Relaxed surfaces of Cs2Zr9C6Te2Bi2 (R-3)

Miller indices refer to the conventional cell with roughly a = 5.8 Å, c = 46.2 Å. A slab's termination, or an adsorbate's site, needn't be the most stable one. Unless it was free, the lattice is the bulk crystal's, which may come from another functional.

A (0001) slab (2 Bi, 6 C, 2 Cs, 2 Te and 9 Zr atoms), relaxed in PBEsol:
21
Lattice="5.8251 0 0 -2.9126 5.0447 0 0 0 29.5735" pbc="T T F"
Cs 0 0 8.207
Bi 0 3.363 9.872
Te 2.913 1.682 9.975
Zr 3.862 0.005 12.255
Zr 0.986 1.697 12.255
Zr 3.89 3.342 12.255
C 1.959 0 13.399
C -0.98 1.697 13.399
C 1.933 3.348 13.399
Zr 0 0 14.787
Zr 2.913 1.682 14.788
Zr 0 3.363 14.786
C 3.866 0 16.175
C 0.98 1.697 16.175
C -1.933 3.348 16.175
Zr -0.977 1.702 17.318
Zr 1.927 3.347 17.318
Zr -0.95 5.04 17.318
Te 0 3.363 19.599
Bi 2.913 1.682 19.701
Cs 0 0 21.367

A (0001) slab with Bi2Cs4Te4 beyond the crystal's formula (6 Bi, 12 C, 8 Cs, 8 Te and 18 Zr atoms), relaxed in PBEsol:
52
Lattice="5.8251 0 0 0 10.0894 0 0 0 37.7042" pbc="T T F"
Cs 2.897 2.159 7.191
Te 2.901 5.69 8.23
Te 5.81 9.793 8.191
Bi 2.898 8.594 8.257
Cs 5.812 6.644 10.095
Cs 5.823 0.124 11.98
Cs 2.904 4.939 12.161
Bi 5.813 3.388 13.943
Bi 2.918 8.388 13.911
Te 2.909 1.644 14.046
Te 0 6.757 14.034
Zr 0.986 1.704 16.317
Zr 3.891 3.338 16.319
Zr 0.946 5.053 16.321
Zr 3.898 6.744 16.323
Zr 0.982 8.388 16.323
Zr 3.859 10.088 16.322
C 1.959 0.001 17.464
C 4.844 1.694 17.462
C 1.932 3.35 17.462
C 4.87 5.045 17.464
C 1.934 6.742 17.466
C 4.849 8.391 17.467
Zr 2.911 1.682 18.85
Zr 5.824 3.363 18.85
Zr 0 0 18.852
Zr 2.913 5.045 18.852
Zr 0.001 6.727 18.855
Zr 2.914 8.408 18.854
C 0.976 1.698 20.238
C 3.892 3.347 20.238
C 0.955 5.044 20.24
C 3.893 6.74 20.242
C 0.981 8.395 20.242
C 3.866 10.088 20.24
Zr 1.966 0.002 21.382
Zr 4.843 1.702 21.381
Zr 1.927 3.345 21.381
Zr 4.879 5.037 21.383
Zr 1.934 6.752 21.385
Zr 4.839 8.386 21.387
Te 0 3.332 23.671
Te 2.917 8.445 23.658
Bi 2.907 1.701 23.793
Bi 0.012 6.701 23.761
Cs 2.921 5.15 25.543
Cs 0.002 9.966 25.724
Cs 0.013 3.445 27.609
Bi 2.927 1.495 29.447
Te 0.016 0.296 29.513
Te 2.925 4.4 29.474
Cs 2.928 7.93 30.513

A (0001) slab with C6Te2Zr9 beyond the crystal's formula (6 Bi, 24 C, 6 Cs, 8 Te and 36 Zr atoms), relaxed in PBEsol:
80
Lattice="5.8251 0 0 0 10.0894 0 0 0 45.045" pbc="T T F"
Cs 5.714 0.375 8.291
Bi 2.825 8.612 9.889
Te 2.714 2.235 10.003
Te 5.66 6.336 10.005
Zr 3.83 0.063 12.245
Zr 0.953 8.389 12.215
Zr 0.985 1.708 12.282
Zr 3.912 3.397 12.287
Zr 0.957 5.059 12.27
Zr 3.896 6.8 12.251
C 1.926 0.035 13.391
C 4.844 1.73 13.393
C 1.974 3.363 13.41
C 4.881 5.1 13.423
C 1.913 6.75 13.372
C 4.822 8.447 13.379
Zr 5.81 0.024 14.78
Zr 2.912 1.711 14.797
Zr 0.006 3.399 14.798
Zr 2.923 5.083 14.791
Zr 5.817 6.766 14.786
Zr 2.896 8.442 14.779
C 3.858 0.029 16.176
C 0.976 1.73 16.181
C 3.894 3.381 16.184
C 0.954 5.079 16.177
C 3.887 6.776 16.175
C 0.971 8.427 16.169
Zr 1.958 0.025 17.32
Zr 4.845 1.731 17.319
Zr 1.929 3.383 17.322
Zr 4.876 5.078 17.321
Zr 1.93 6.784 17.316
Zr 4.833 8.425 17.316
Te 5.812 3.389 19.6
Te 2.913 8.436 19.599
Bi 2.894 1.713 19.71
Bi 5.821 6.757 19.706
Cs 5.817 0.016 21.388
Cs 2.907 5.072 21.389
Cs 0.005 3.335 23.656
Cs 2.921 8.391 23.657
Bi 2.917 1.65 25.339
Bi 0.018 6.695 25.335
Te 2.925 5.019 25.445
Te 0 10.061 25.445
Zr 0.983 1.624 27.729
Zr 3.862 3.33 27.724
Zr 0.983 5.025 27.723
Zr 3.893 6.677 27.726
Zr 0.954 8.383 27.725
Zr 3.904 10.073 27.729
C 4.851 1.631 28.87
C 1.958 3.329 28.868
C 4.844 5.027 28.861
C 1.937 6.678 28.864
C 4.879 8.379 28.868
C 1.941 10.07 28.876
Zr 2.906 5.008 30.247
Zr 0.001 6.697 30.248
Zr 2.921 1.642 30.259
Zr 5.815 3.325 30.254
Zr 2.928 8.383 30.265
Zr 0.017 10.055 30.266
C 3.856 3.308 31.622
C 0.939 5.045 31.635
C 0.999 1.658 31.673
C 3.894 6.678 31.652
C 0.986 8.373 31.654
C 3.915 10.051 31.666
Zr 1.959 0.019 32.83
Zr 4.842 1.608 32.794
Zr 1.956 3.349 32.775
Zr 4.826 5.011 32.758
Zr 1.927 6.7 32.763
Zr 4.908 8.345 32.8
Te 3.077 2.072 35.04
Te 0.199 6.173 35.042
Bi 0.087 9.885 35.156
Cs 3.024 8.033 36.754
